Relaxed point defects in Sr2Al3O6 (I-43m)

Each is one defect in a periodic cell, named by the atoms that it adds and removes. Nearby atoms may have rearranged, and its site needn't be the most stable one. Unless it was free, the lattice is the bulk crystal's, which may come from another functional.

One Sr vacancy (Al24O48Sr15), relaxed in r2SCAN:
87
Lattice="-9.3281 -9.3281 0 -9.3281 0 9.3281 18.6563 18.6563 -18.6563" pbc="T T T"
Sr 16.792 16.795 -16.823
O 7.856 7.858 -14.413
O 10.81 10.812 -14.167
Al 6.985 9.323 -14.014
Al 9.326 11.662 -14.005
O 7.872 10.754 -13.588
O 6.044 8.891 -12.608
O 9.643 12.558 -12.517
Sr 6.537 6.539 -12.113
Sr 11.987 11.988 -12.126
Al 4.639 9.323 -11.666
Al 9.329 14.019 -11.65
Sr 7.457 11.255 -11.195
Sr 11.157 16.795 -11.186
O 1.472 5.067 -10.794
O 4.239 7.857 -10.796
O 5.065 10.753 -10.779
O 7.878 13.659 -10.773
O 6.044 6.045 -9.762
O 3.227 3.228 -9.734
Al 2.329 4.663 -9.329
Al 4.639 6.986 -9.329
Al 4.647 11.662 -9.326
Al 7.002 14.019 -9.323
O 6.133 12.56 -9.009
O 3.171 6.133 -8.906
O 1.405 4.225 -7.918
O -1.471 5.067 -7.851
O 5.065 7.874 -7.9
O 4.485 10.812 -7.841
Sr 1.828 1.83 -7.495
Sr -1.871 -1.871 -7.398
Al -0.006 4.663 -6.995
Al 4.647 9.327 -6.991
Sr 6.525 11.989 -6.665
Sr 2.873 6.492 -6.45
O 0.418 6.131 -6.151
O -3.195 0.316 -6.093
O -0.41 3.227 -6.098
O 3.313 8.809 -6.011
O 1.406 1.407 -5.099
O -1.451 -1.449 -4.993
Al -0.005 2.33 -4.662
Al -0.006 6.987 -4.685
Al 2.332 9.327 -4.677
Al -2.326 0.002 -4.634
O -1.47 1.473 -4.257
O 1.424 7.874 -4.259
O -0.439 6.046 -3.278
O -6.098 0.317 -3.191
O 0.417 3.173 -3.193
O -3.155 -0.365 -3.15
Sr -6.455 -6.454 -2.833
Sr -2.791 -2.79 -2.787
Al -4.639 0.002 -2.321
Al -0.007 4.64 -2.338
Sr -7.404 -1.871 -1.866
Sr -1.863 1.829 -1.858
O -4.263 1.473 -1.465
O -1.473 4.239 -1.468
O -5 -1.449 -1.446
O 1.423 5.065 -1.45
O -6.015 -6.014 -0.516
O -3.156 -3.154 -0.362
Al -6.996 -4.681 0.003
Al -4.639 -2.325 0.005
Al -4.667 2.33 0
Al -2.343 4.639 -0.002
O -6.099 -3.193 0.318
O -3.197 3.172 0.423
O -5.106 1.407 1.411
O -1.455 5.065 1.428
O -7.844 -4.842 1.488
O -4.264 -1.468 1.476
Al -9.33 -4.68 2.337
Al -4.667 -0.004 2.333
Sr -6.669 -2.801 2.663
Sr -12.165 -6.454 2.878
O -9.014 -3.192 3.233
O -6.101 -0.409 3.232
O -3.197 0.418 3.175
O -9.847 -6.012 3.319
Al -9.328 -2.325 4.694
Al -6.999 -0.004 4.667
O -7.857 -1.468 5.071
O -6.158 0.418 6.137
O -9.695 -3.155 6.177
